Relaxed surfaces of MoMn2F7 (Cc)

Miller indices refer to the conventional cell with roughly a = 18.5 Å, b = 5.0 Å, c = 5.9 Å, beta = 92.0°. A slab's termination, or an adsorbate's site, needn't be the most stable one. Unless it was free, the lattice is the bulk crystal's, which may come from another functional.

A (100) slab (56 F, 16 Mn and 8 Mo atoms), relaxed in r2SCAN+U with the first 44 atoms held:
80
Lattice="5.8057 0 0 0 10.0375 0 0 0 33.1425" pbc="T T F"
Mo 5.268 1.249 11.972
Mo 2.365 3.77 11.972
Mo 5.268 6.267 11.972
Mo 2.365 8.789 11.972
F 3.504 0.359 12.528
F 0.601 4.66 12.528
F 3.504 5.378 12.528
F 0.601 9.679 12.528
F 5.444 2.107 13.757
F 2.541 2.912 13.757
F 5.444 7.126 13.757
F 2.541 7.93 13.757
F 1.843 0.335 15.304
F 4.746 4.684 15.304
F 1.843 5.354 15.304
F 4.746 9.702 15.304
Mn 0.104 1.265 15.636
Mn 3.006 3.754 15.636
Mn 0.104 6.283 15.636
Mn 3.006 8.773 15.636
F 4.178 2.25 16.571
F 1.275 2.769 16.571
F 4.178 7.269 16.571
F 1.275 7.788 16.571
F 5.736 0.432 17.929
F 2.833 4.586 17.929
F 5.736 5.451 17.929
F 2.833 9.605 17.929
Mn 3.888 1.273 18.316
Mn 0.985 3.746 18.316
Mn 3.888 6.292 18.316
Mn 0.985 8.765 18.316
F 2.13 2.122 19.327
F 5.032 2.897 19.327
F 2.13 7.141 19.327
F 5.032 7.915 19.327
F 3.884 0.386 20.526
F 0.981 4.633 20.526
F 3.884 5.404 20.526
F 0.981 9.652 20.526
Mo 2.106 1.261 21.253
Mo 5.009 3.758 21.253
Mo 2.106 6.28 21.253
Mo 5.009 8.777 21.253
F 4.342 0.032 7.537
F 1.436 4.985 7.541
F 1.665 1.973 8.072
F 4.568 3.046 8.068
Mn 5.628 1.354 8.237
Mn 2.725 3.664 8.239
F 2.853 7.134 8.691
F 5.758 7.922 8.695
Mn 1.072 6.315 9.012
Mn 3.975 8.742 9.011
F 5.112 0.413 10.05
F 2.21 4.607 10.05
F 5.297 5.524 10.056
F 2.392 9.532 10.057
F 1.196 2.181 11.31
F 4.099 2.838 11.31
F 1.239 7.148 11.281
F 4.141 7.907 11.281
F 0.353 2.168 21.907
F 3.256 2.851 21.907
F 0.355 7.188 21.911
F 3.258 7.868 21.911
F 2.297 0.476 23.121
F 5.2 4.542 23.121
F 2.199 5.484 23.124
F 5.102 9.572 23.124
Mn 2.554 1.345 24.947
Mn 5.457 3.672 24.946
Mn 2.035 6.369 24.95
Mn 4.937 8.686 24.95
F 0.688 1.973 25.218
F 3.591 3.044 25.218
F 3.912 6.973 25.19
F 1.009 8.082 25.19
F 0.835 5.027 25.792
F 3.738 10.027 25.792

A (100) slab (56 F, 16 Mn and 8 Mo atoms, net moment 0.5 μB), relaxed in r2SCAN+U with the first 44 atoms held:
80
Lattice="5.8057 0 0 0 10.0375 0 0 0 33.1425" pbc="T T F"
Mo 5.268 1.249 11.972
Mo 2.365 3.77 11.972
Mo 5.268 6.267 11.972
Mo 2.365 8.789 11.972
F 3.504 0.359 12.528
F 0.601 4.66 12.528
F 3.504 5.378 12.528
F 0.601 9.679 12.528
F 5.444 2.107 13.757
F 2.541 2.912 13.757
F 5.444 7.126 13.757
F 2.541 7.93 13.757
F 1.843 0.335 15.304
F 4.746 4.684 15.304
F 1.843 5.354 15.304
F 4.746 9.702 15.304
Mn 0.104 1.265 15.636
Mn 3.006 3.754 15.636
Mn 0.104 6.283 15.636
Mn 3.006 8.773 15.636
F 4.178 2.25 16.571
F 1.275 2.769 16.571
F 4.178 7.269 16.571
F 1.275 7.788 16.571
F 5.736 0.432 17.929
F 2.833 4.586 17.929
F 5.736 5.451 17.929
F 2.833 9.605 17.929
Mn 3.888 1.273 18.316
Mn 0.985 3.746 18.316
Mn 3.888 6.292 18.316
Mn 0.985 8.765 18.316
F 2.13 2.122 19.327
F 5.032 2.897 19.327
F 2.13 7.141 19.327
F 5.032 7.915 19.327
F 3.884 0.386 20.526
F 0.981 4.633 20.526
F 3.884 5.404 20.526
F 0.981 9.652 20.526
Mo 2.106 1.261 21.253
Mo 5.009 3.758 21.253
Mo 2.106 6.28 21.253
Mo 5.009 8.777 21.253
F 4.339 0.029 7.538
F 1.431 4.986 7.542
F 1.659 1.973 8.066
F 4.561 3.044 8.066
Mn 5.623 1.353 8.238
Mn 2.72 3.664 8.239
F 2.849 7.134 8.69
F 5.756 7.918 8.693
Mn 1.072 6.314 9.016
Mn 3.974 8.741 9.013
F 5.111 0.41 10.049
F 2.209 4.611 10.049
F 5.297 5.523 10.055
F 2.392 9.531 10.056
F 1.195 2.181 11.306
F 4.098 2.838 11.306
F 1.237 7.15 11.279
F 4.14 7.905 11.279
F 0.367 2.188 21.916
F 3.273 2.838 21.912
F 0.381 7.136 21.956
F 3.213 7.823 21.997
F 2.284 0.483 23.127
F 5.191 4.531 23.124
F 2.207 5.409 23.099
F 5.088 9.598 23.135
Mn 5.46 3.658 24.94
Mn 1.987 6.376 24.864
Mn 4.884 8.637 24.896
Mn 2.555 1.319 24.953
F 0.705 1.978 25.246
F 3.61 3.004 25.228
F 3.87 6.93 25.176
F 0.965 8.07 25.176
F 0.823 5.033 25.763
F 3.71 9.977 25.79

A (010) slab (70 F, 20 Mn and 10 Mo atoms), relaxed in r2SCAN+U:
100
Lattice="5.8057 0 0 -0.5187 18.5625 0 0 0 29.1171" pbc="T T F"
F 4.653 2.903 7.418
F 4.963 18.224 7.774
Mn 0.149 1.663 8.408
Mn 4.379 4.484 8.585
F 2.505 17.076 8.856
F 1.96 1.421 9.136
F 4.393 6.388 9.105
F 4.738 15.28 9.193
F 0.248 3.655 9.404
Mo 4.451 17.241 9.431
F 4.568 12.04 9.662
F 4.722 0.767 9.892
F -0.184 9.097 9.888
F 3.127 3.828 10.025
F 1.247 6.415 10.022
F 2.174 14.704 10.211
F 0.42 17.494 10.271
Mn 3.978 13.695 10.583
Mo 5.348 7.294 10.731
Mn 0.049 10.974 10.777
Mo 2.1 16.623 10.83
Mn 3.063 1.75 10.868
Mn 1.353 4.553 10.92
F 1.874 11.03 11.521
F 4.094 16.18 11.509
F 3.566 7.932 11.636
F 5.255 5.395 11.692
F -0.08 13.491 11.658
F 2.31 18.445 11.683
F 1.407 2.69 11.789
F 4.348 2.662 12.301
F 0.653 7.944 12.364
F 4.753 10.648 12.393
F 2.446 5.443 12.546
F 2.99 13.372 12.471
F 5.21 18.483 12.528
F 1.17 16.009 12.619
Mn 3.021 11.173 13.238
Mn 4.203 4.467 13.306
Mo 2.429 7.444 13.262
Mn 1.11 13.747 13.261
Mn 0.294 1.799 13.359
Mo 5.11 16.67 13.353
F 2.546 9.274 14.02
F 2.091 1.401 14.146
F 0.23 3.986 14.125
F 3.277 17.189 14.113
F 4.192 6.716 14.197
F 5.143 14.76 14.184
F 1.291 11.999 14.269
F 1.289 6.717 14.918
F 4.195 11.999 14.85
F 2.24 14.758 14.942
F 4.995 1.404 14.973
F 3.132 3.985 14.991
F 0.373 17.19 15.008
F 5.449 9.274 15.094
Mn 3.196 1.799 15.757
Mn 1.3 4.468 15.811
Mo 2.207 16.671 15.767
Mo 5.332 7.445 15.853
Mn 0.118 11.171 15.88
Mn 4.013 13.745 15.86
F 4.071 16.006 16.504
F 5.349 5.443 16.57
F 2.307 18.484 16.591
F 3.555 7.945 16.75
F 1.849 10.644 16.723
F 0.088 13.375 16.652
F 1.445 2.663 16.817
F 4.31 2.691 17.328
F 2.351 5.397 17.424
F 5.212 18.444 17.436
F 0.664 7.935 17.478
F 2.826 13.47 17.465
F 4.779 11.03 17.597
F 1.189 16.179 17.61
Mn 0.159 1.751 18.248
Mn 4.255 4.555 18.196
Mn 2.951 10.985 18.337
Mo 5.002 16.623 18.29
Mo 2.445 7.299 18.384
Mn 1.073 13.694 18.537
F 3.321 17.494 18.848
F 5.076 14.704 18.911
F 0.223 3.828 19.092
F 4.149 6.417 19.093
F 1.818 0.768 19.226
F 2.72 9.103 19.224
F 1.659 12.04 19.461
F 3.151 3.656 19.712
Mo 1.546 17.242 19.687
F 1.835 15.281 19.927
F 4.861 1.421 19.981
F 1.49 6.391 20.01
F -0.399 17.078 20.265
Mn 1.476 4.487 20.529
Mn 3.05 1.665 20.708
F 2.058 18.225 21.345
F 1.75 2.905 21.698

A (100) slab (28 F, 8 Mn and 4 Mo atoms, net moment 0.4 μB), relaxed in r2SCAN+U with the first 18 atoms held:
40
Lattice="5.0188 0 0 0 5.8057 0 0 0 31.5951" pbc="T T F"
F 2.895 1.24 12.512
F 2.124 4.143 12.512
Mo 1.249 2.365 13.239
Mo 3.77 5.268 13.239
F 0.359 0.601 13.795
F 4.66 3.504 13.795
F 2.107 2.541 15.024
F 2.912 5.444 15.024
F 4.684 1.843 16.571
F 0.335 4.746 16.571
Mn 3.754 0.104 16.903
Mn 1.265 3.006 16.903
F 2.25 1.275 17.839
F 2.769 4.178 17.839
F 0.432 2.833 19.196
F 4.586 5.736 19.196
Mn 1.273 0.985 19.583
Mn 3.746 3.888 19.583
F 2.217 2.087 7.069
F 2.801 4.99 7.069
Mn 1.363 0.414 7.751
Mn 3.656 3.317 7.75
F 4.731 1.552 8.483
F 0.288 4.456 8.484
F 2.129 0.206 9.798
F 2.889 3.11 9.798
Mn 3.817 1.289 10.351
Mn 1.201 4.192 10.352
F 0.388 2.407 11.262
F 4.631 5.31 11.262
F 2.854 2.176 20.53
F 2.155 5.043 20.582
F 0.385 0.934 21.692
F 4.757 3.884 21.704
Mo 3.824 2.127 22.497
Mo 1.284 5.03 22.538
F 2.849 0.369 23.038
F 2.285 3.348 23.086
F 4.866 2.23 24.076
F 0.345 5.142 24.136

A (111) slab (42 F, 12 Mn and 6 Mo atoms), relaxed in r2SCAN+U with the first 20 atoms held:
60
Lattice="7.6743 0 0 1.4449 9.5089 0 0 0 25.2378" pbc="T T F"
F 5.946 4.092 10.996
F 6.006 9.421 11.258
F 7.579 1.132 11.61
F 7.277 6.478 11.696
F 2.214 7.69 11.911
Mo 1.52 5.832 12.045
Mo 5.365 5.834 12.036
F 0.974 3.806 12.277
F 3.437 5.013 12.375
Mn 6.721 2.715 12.526
Mn 2.86 2.709 12.552
F 4.808 2.207 13.028
F 2.441 0.804 13.08
F 4.936 7.409 13.17
Mn 2.015 9.319 13.239
Mn 5.84 9.316 13.254
F 7.764 8.897 13.606
F 6.138 4.727 13.659
F 1.33 5.947 14.079
F 7.57 1.936 14.242
F 7.841 7.308 6.717
F 1.615 4.758 7.416
F 3.066 7.333 7.905
F 4.015 2.436 8.114
F 5.563 8.743 8.243
Mo 1.111 6.575 8.257
F 4.427 4.88 8.395
Mo 5.005 6.832 8.351
Mn 2.216 3.313 8.712
F 6.828 5.871 8.73
F 7.806 2.942 8.902
Mn 5.798 3.456 8.927
F 1.894 0.98 9.009
F 8.459 8.348 9.25
Mn 7.688 0.679 9.616
Mn 3.893 0.782 9.593
F 5.84 1.523 9.59
F 1.845 5.483 9.981
F 4.646 6.813 10.317
F 3.131 2.751 10.521
F 2.674 3.268 14.628
F 2.9 8.426 14.774
F 4.148 0.38 15.246
F 4.07 5.713 15.405
F 6.634 7.049 15.682
F 5.483 3.085 15.835
Mo 2.176 4.981 15.763
Mo 6.012 5.105 15.826
F 7.92 4.172 16.121
Mn 7.143 1.826 16.288
Mn 3.53 2.009 16.425
F 1.493 1.326 16.674
Mn 2.799 8.504 16.744
F 8.516 9.256 16.671
Mn 6.484 8.713 16.813
F 1.903 6.632 16.916
F 2.961 3.815 17.218
F 5.183 1.219 17.471
F 4.613 8.595 17.556
F 5.886 5.384 17.726

A (110) slab (42 F, 12 Mn and 6 Mo atoms), relaxed in r2SCAN+U with the first 26 atoms held:
60
Lattice="5.8057 0 0 -0.2594 9.6145 0 0 0 29.2103" pbc="T T F"
Mn 1.244 1.99 11.743
F 5.444 6.775 12.135
F 1.535 0.05 12.231
Mo 5.268 4.828 12.498
F 4.178 9.529 12.732
F 5.292 2.744 12.827
Mn 0.104 8.369 13.439
F 3.504 5.132 13.502
F 2.389 2.542 13.574
Mn 4.147 1.344 14.13
F 0.601 4.945 14.195
F 1.843 7.806 14.249
F 0.19 0.751 14.841
Mo 2.365 4.177 14.909
F 4.746 7.631 14.896
F 4.143 3.246 15.564
F 3.093 0.525 15.675
Mn 3.006 7.709 15.88
F 2.541 5.675 16.203
F 1.24 3.045 16.308
Mn 1.244 0.68 16.588
F 5.444 5.465 16.98
F 1.275 8.355 17.075
Mo 5.268 3.518 17.343
F 4.178 8.219 17.577
F 5.292 1.434 17.672
F 5.233 7.7 7.514
F 4.604 1.131 7.857
F 4.93 4.466 8.182
F 2.72 6.343 8.266
Mn -0.092 9.538 8.648
Mo 4.669 6.36 8.855
F 2.329 3.68 9.017
Mn 4.144 2.634 9.111
F 1.68 9.183 9.392
F 0.633 6.426 9.725
F 4.459 8.261 9.82
F 0.043 1.769 10.069
Mo 2.292 5.426 10.068
F 4.257 4.762 10.596
F 3.112 1.706 10.756
Mn 2.916 9.056 11.085
F 2.557 7.004 11.298
F 1.307 4.31 11.561
F 3.484 3.804 18.293
F 2.345 1.185 18.355
Mn 0.007 7.045 18.36
Mn 4.25 0.125 18.995
F 0.605 3.62 19.014
F 1.767 6.382 19.006
F 0.028 8.934 19.592
Mo 2.393 2.774 19.763
F 4.671 6.316 19.89
F 4.118 1.817 20.229
F 3.041 8.644 20.405
Mn 2.841 6.355 20.678
F 2.588 4.327 21.045
F 1.475 1.498 21.121
Mn 1.229 9.113 21.206
F 1.5 7.325 21.965
